Relaxed structures: I-42d CdSnP2(110) on P3221 SiO2(01-11)

2 cells of CdSnP2(110) on 3 of SiO2(01-11), with [1-11] along [1-213]; the film is strained by +3.0% and +0.4% in the plane and −1.5% along its normal. The learned potential PET-MAD placed the film on the substrate, for up to three pairs of terminations. DFT then relaxed up to 6 Å on each side of the interface, with the rest of the substrate held and the rest of the film rigid, and the same atoms of each slab alone.

The interface (22 Cd, 108 O, 44 P, 54 Si and 22 Sn atoms), relaxed in r2SCAN+rVV10:
250
Lattice="-2.437 6.8404 0 -12.185 -6.8404 0 0 0 56" pbc="T T F"
O -13.514 -1.362 7.298
O -8.64 -1.362 7.298
O -3.766 -1.362 7.298
O -10.377 -3.368 8.097
O -7.94 3.472 8.097
O -3.065 3.472 8.097
Si -9.454 -2.025 8.412
Si -4.58 -2.025 8.412
Si -2.143 4.815 8.412
O -12.298 -5.225 8.562
O -9.861 1.616 8.562
O -4.987 1.616 8.562
Si -10.875 -4.575 8.982
Si -8.438 2.265 8.982
Si -3.564 2.265 8.982
O -12.319 0.99 9.11
O -7.445 0.99 9.11
O -2.571 0.99 9.11
O -10.539 -0.976 9.201
O -5.665 -0.976 9.201
O -3.228 5.864 9.201
Si -10.815 0.562 9.267
Si -5.941 0.562 9.267
Si -1.067 0.562 9.267
O -13.479 -2.534 9.77
O -8.605 -2.534 9.77
O -6.168 4.306 9.77
O -11.085 -4.132 10.543
O -8.648 2.708 10.543
O -3.774 2.708 10.543
O -10.47 0.84 11.213
O -5.596 0.84 11.213
O -0.722 0.84 11.213
Si -13.465 -2.137 11.301
Si -8.591 -2.137 11.301
Si -6.154 4.703 11.301
O -12.473 -0.868 11.585
O -7.599 -0.867 11.585
O -2.725 -0.868 11.585
Si -12.012 -4.604 11.735
Si -9.575 2.236 11.735
Si -4.701 2.236 11.735
O -10.006 -1.704 11.936
O -5.132 -1.704 11.936
O -2.695 5.136 11.936
O -13.042 -3.454 12.164
O -8.168 -3.454 12.164
Si -11.025 -0.511 12.155
Si -6.151 -0.511 12.155
Si -1.277 -0.511 12.155
O -5.731 3.386 12.164
O -11.078 -4.918 12.99
O -8.641 1.922 12.99
O -3.767 1.922 12.99
O -11.078 -0.194 13.731
O -6.204 -0.194 13.731
O -1.33 -0.194 13.731
Si -11.053 -4.657 14.586
Si -8.616 2.183 14.586
Si -3.742 2.183 14.586
O -12.947 -1.725 14.734
O -8.073 -1.725 14.734
O -3.199 -1.725 14.734
O -10.093 -3.396 14.906
O -7.656 3.445 14.906
O -2.782 3.444 14.906
Si -12.012 -0.438 15.021
Si -7.138 -0.438 15.021
Si -2.264 -0.438 15.021
O -12.53 -4.321 15.136
O -10.093 2.519 15.136
O -5.219 2.519 15.136
O -12.947 0.849 15.309
O -8.073 0.849 15.309
O -3.199 0.849 15.309
Si -13.49 -3.06 15.457
Si -8.616 -3.06 15.457
Si -6.179 3.78 15.457
O -11.078 -0.683 16.312
O -6.204 -0.683 16.312
O -1.33 -0.683 16.312
O -13.515 -2.799 17.052
O -8.641 -2.799 17.052
O -6.204 4.042 17.052
Si -11.053 -0.421 17.907
Si -6.179 -0.421 17.907
Si -1.305 -0.421 17.907
O -10.51 -4.33 18.056
O -8.073 2.51 18.056
O -3.199 2.51 18.056
O -10.093 0.84 18.228
O -5.219 0.84 18.228
O -0.345 0.84 18.228
Si -9.575 -3.043 18.343
Si -7.138 3.797 18.343
Si -2.264 3.797 18.343
O -12.53 -0.085 18.458
O -7.656 -0.085 18.458
O -2.782 -0.085 18.458
O -10.51 -1.756 18.63
O -5.636 -1.756 18.63
O -3.199 5.085 18.63
Si -11.053 -5.665 18.779
Si -8.616 1.176 18.779
Si -3.742 1.176 18.779
O -8.641 -3.287 19.634
O -6.204 3.553 19.634
O -1.33 3.553 19.634
O -11.078 -5.403 20.374
O -8.641 1.437 20.374
O -3.767 1.437 20.374
Si -8.628 -3.054 21.233
Si -13.446 -2.973 21.224
Si -6.16 3.789 21.251
O -0.832 -0.055 21.38
O -12.472 -1.713 21.509
O -10.348 -0.116 21.532
O -5.693 -0.132 21.462
Si -12.038 -5.634 21.65
O -7.656 -1.811 21.58
O -5.189 5.032 21.606
Si -4.7 1.128 21.652
Si -9.495 1.238 21.724
O -10.107 -2.733 21.767
O -2.728 4.213 21.787
O -8.096 -4.388 21.946
O -5.182 -2.693 21.86
O -12.913 -4.31 21.951
O -5.586 2.449 21.955
Si -3.722 5.433 22.142
Si -6.208 -1.478 22.202
Si -11.008 -1.448 22.155
O -3.665 0.733 22.828
O -11.124 -5.946 22.928
O -8.447 1.257 22.954
O -11.05 -1.265 23.743
O -3.681 5.689 23.748
O -6.357 -1.292 23.812
Si -3.624 1.127 24.382
Si -11.028 -5.644 24.506
O -2.699 2.436 24.532
Si -8.478 1.521 24.557
O -10.096 -4.346 24.708
O -12.983 -2.688 24.754
O -5.134 1.476 24.801
O -9.974 1.938 24.962
O -7.367 2.619 25.046
O -8.366 -2.47 25.122
Si -11.943 -1.461 25.083
Si -7.327 -1.253 25.12
O -5.294 4.173 25.125
O -12.484 -5.307 25.152
O -12.873 -0.108 25.22
O -8.156 0.111 25.247
Si -4.448 5.545 25.161
O -3.075 -0.077 25.311
Si -1.338 2.765 25.356
Si -8.758 -3.983 25.539
Si -5.825 2.716 25.585
O -11.128 -1.681 26.41
O -3.463 5.647 26.44
O -6.409 -1.28 26.462
P -2.32 5.607 27.635
P -8.971 -4.434 27.706
P -4.894 2.487 27.683
Sn -2.317 3.048 27.748
Cd -11.525 -0.087 27.772
Sn -8.829 2.717 27.899
P -6.511 -1.516 28.101
Cd -4.606 0.129 28.341
Cd -10.667 -3.77 29.544
P -0.961 2.208 29.712
Sn -8.206 -0.431 29.804
Sn -0.923 -0.333 29.819
P -10.635 -1.224 29.876
P -3.264 -1.202 29.968
Cd -5.894 3.057 30.006
P -8.201 2.033 30.215
P -9.582 -4.673 31.828
P -6.96 -1.293 31.843
P -2.072 5.638 31.817
Sn -11.859 -0.368 31.906
Cd -2.064 3.05 31.892
Cd -7.186 -3.836 32.048
Sn -4.595 -0.382 31.959
P -4.499 2.154 31.96
P -10.655 -1.284 33.932
P -3.344 -1.284 33.932
Sn -10.652 -3.819 33.965
Cd -8.218 -0.4 33.96
Cd -0.907 -0.4 33.96
P -8.175 2.188 33.992
P -0.864 2.188 33.992
Sn -5.778 3.021 33.965
P -9.393 -4.654 35.991
Sn -6.996 -3.819 36.018
Cd -11.873 -0.402 36.023
Cd -4.562 -0.402 36.023
P -4.519 2.186 35.991
Sn -2.122 3.021 36.018
P -7.001 -1.284 36.052
P -2.127 5.557 36.052
P -8.218 2.136 38.049
P -0.907 2.136 38.049
Cd -10.655 -3.82 38.078
P -10.611 -1.233 38.11
P -3.3 -1.233 38.11
Sn -8.215 -0.399 38.083
Sn -0.904 -0.399 38.083
Cd -5.781 3.021 38.078
Cd -7 -3.822 40.141
P -6.956 -1.234 40.109
Sn -11.87 -0.399 40.136
Sn -4.559 -0.399 40.136
Cd -2.126 3.018 40.141
P -2.082 5.606 40.109
P -9.438 -4.704 40.17
P -4.564 2.136 40.17
Sn -10.652 -3.819 42.2
P -10.655 -1.284 42.167
P -3.344 -1.284 42.167
Cd -8.218 -0.4 42.196
Cd -0.907 -0.4 42.196
P -8.175 2.188 42.228
P -0.864 2.188 42.228
Sn -5.778 3.021 42.2
Sn -7.001 -3.8 44.235
Cd -11.896 -0.395 44.223
Cd -4.585 -0.395 44.223
Sn -2.127 3.04 44.235
P -9.41 -4.639 44.257
P -7.026 -1.263 44.285
P -4.536 2.202 44.257
P -2.152 5.578 44.285
P -10.638 -1.273 46.346
P -3.327 -1.273 46.346
Sn -8.261 -0.374 46.334
Sn -0.95 -0.374 46.334
P -8.21 2.159 46.268
P -0.899 2.159 46.268
Cd -10.629 -3.86 46.441
Cd -5.755 2.98 46.441
Cd -7.385 -3.643 47.943
Sn -12.157 -0.06 47.91
Sn -4.846 -0.06 47.91
Cd -2.511 3.197 47.943
P -7.067 -1.109 48.437
P -2.193 5.731 48.437
P -9.582 -4.628 48.703
P -4.708 2.212 48.703

The strained slab of I-42d CdSnP2(110) alone (22 Cd, 44 P and 22 Sn atoms), relaxed in r2SCAN+rVV10:
88
Lattice="-2.437 6.8404 0 -12.185 -6.8404 0 0 0 34.56" pbc="T T F"
P -9.542 -4.538 6.642
P -4.668 2.303 6.642
P -7.173 -1.222 6.922
P -2.3 5.619 6.921
Cd -12.202 -0.089 7.416
Cd -4.891 -0.088 7.416
Sn -7.45 -3.657 7.467
Sn -2.576 3.184 7.467
Cd -10.612 -3.824 8.911
Cd -5.738 3.016 8.911
Sn -8.273 -0.366 9.019
Sn -0.962 -0.366 9.019
P -8.199 2.171 9.006
P -0.889 2.171 9.007
P -10.659 -1.24 9.086
P -3.348 -1.24 9.086
P -9.477 -4.694 11.107
Cd -7.031 -3.796 11.125
P -7.011 -1.21 11.066
Sn -11.912 -0.399 11.12
Sn -4.601 -0.399 11.12
P -4.604 2.146 11.107
Cd -2.157 3.045 11.125
P -2.137 5.631 11.066
P -10.678 -1.28 13.13
P -3.367 -1.28 13.13
Sn -10.676 -3.816 13.164
Cd -8.242 -0.396 13.159
Cd -0.931 -0.396 13.159
P -8.198 2.191 13.191
P -0.887 2.191 13.191
Sn -5.802 3.025 13.164
P -9.416 -4.65 15.19
Sn -7.02 -3.816 15.217
Cd -11.897 -0.398 15.222
Cd -4.586 -0.398 15.222
P -4.542 2.19 15.19
Sn -2.146 3.025 15.217
P -7.024 -1.28 15.251
P -2.15 5.56 15.251
P -8.241 2.14 17.248
P -0.93 2.14 17.248
Cd -10.679 -3.816 17.277
P -10.635 -1.229 17.309
P -3.324 -1.229 17.309
Sn -8.239 -0.395 17.282
Sn -0.928 -0.395 17.282
Cd -5.805 3.024 17.277
Cd -7.023 -3.818 19.34
P -6.979 -1.23 19.308
Sn -11.894 -0.395 19.335
Sn -4.583 -0.395 19.335
Cd -2.149 3.022 19.34
P -2.105 5.61 19.308
P -9.461 -4.7 19.368
P -4.587 2.14 19.368
Sn -10.676 -3.816 21.399
P -10.678 -1.28 21.366
P -3.367 -1.28 21.366
Cd -8.242 -0.396 21.395
Cd -0.931 -0.396 21.395
P -8.198 2.191 21.426
P -0.887 2.191 21.426
Sn -5.802 3.025 21.399
Sn -7.024 -3.796 23.433
Cd -11.92 -0.391 23.422
Cd -4.609 -0.391 23.422
Sn -2.15 3.044 23.433
P -9.434 -4.635 23.456
P -7.05 -1.259 23.483
P -4.559 2.206 23.456
P -2.176 5.582 23.483
P -10.662 -1.269 25.545
P -3.351 -1.269 25.545
Sn -8.285 -0.37 25.533
Sn -0.974 -0.37 25.533
P -8.233 2.163 25.467
P -0.923 2.163 25.467
Cd -10.653 -3.856 25.639
Cd -5.779 2.984 25.639
Cd -7.408 -3.64 27.142
Sn -12.181 -0.056 27.109
Sn -4.87 -0.056 27.109
Cd -2.534 3.201 27.142
P -7.091 -1.105 27.635
P -2.217 5.735 27.635
P -9.606 -4.625 27.902
P -4.732 2.216 27.902
